Relaxed surfaces of ScO2H (R-3m)

Miller indices refer to the conventional cell with roughly a = 3.5 Å, c = 22.3 Å. A slab's termination, or an adsorbate's site, needn't be the most stable one. Unless it was free, the lattice is the bulk crystal's, which may come from another functional.

A (0001) slab (4 H, 8 O and 4 Sc atoms), relaxed in r2SCAN+rVV10:
16
Lattice="3.3957 0 0 -1.6979 2.9408 0 0 0 29.8142" pbc="T T F"
H 0 0 7.472
O 0 0 8.43
Sc 0 1.961 9.68
O 1.698 0.98 10.262
O 0 1.961 11.873
Sc 1.698 0.98 12.454
O 0 0 13.711
H 0 0 14.675
H 0 1.961 15.139
O 0 1.961 16.103
Sc 1.698 0.98 17.361
O 0 0 17.941
O 1.698 0.98 19.552
Sc 0 0 20.134
O 0 1.961 21.384
H 0 1.961 22.342

A (0001) slab (6 H, 12 O and 6 Sc atoms), relaxed in r2SCAN+rVV10 with the first 10 atoms held:
24
Lattice="3.3957 0 0 -1.6979 2.9408 0 0 0 37.4987" pbc="T T F"
H 0 0 14.68
H 0 1.961 15.134
O 0 1.961 16.111
Sc 1.698 0.98 17.367
O 0 0 17.949
O 1.698 0.98 19.55
Sc 0 0 20.132
O 0 1.961 21.388
H 0 1.961 22.364
H 1.698 0.98 22.819
H 0 0 7.476
O 0 0 8.434
Sc 0 1.961 9.684
O 1.698 0.98 10.266
O 0 1.961 11.877
Sc 1.698 0.98 12.456
O 0 0 13.715
O 1.698 0.98 23.783
Sc 0 0 25.042
O 0 1.961 25.622
O 0 0 27.233
Sc 0 1.961 27.814
O 1.698 0.98 29.065
H 1.698 0.98 30.023
